Relaxed structures from a DFT study of the gas-phase ligand exchange BF3 + AlCl3 → BClF2 + AlCl2F

They can include metastable forms and fragments. Learned potentials proposed many of the starting structures.

A free molecule (1 B and 3 F atoms, singlet), relaxed in ωB97X-D3(BJ):
4
pbc="F F F"
F -1.046 0.593 0.541
B 0 0 0
F 0.16 -1.301 0.132
F 0.885 0.708 -0.672

A free molecule (1 B, 1 Cl and 2 F atoms, singlet), relaxed in ωB97X-D3(BJ):
4
pbc="F F F"
F -0.767 0.443 1.047
B -0.058 -0.06 0.058
F -0.112 -1.355 -0.173
Cl 0.938 0.973 -0.932

An intermediate (1 Al, 1 B, 3 Cl and 3 F atoms, singlet), relaxed in ωB97X-D3(BJ):
8
pbc="F F F"
F -0.597 -0.704 -0.457
B 0.216 0.172 -1.357
F 1.18 -0.517 -1.946
F -0.558 0.999 -2.041
Al -0.225 -0.185 1.276
Cl 0.82 -1.699 2.221
Cl 1.074 1.25 0.202
Cl -1.91 0.684 2.101
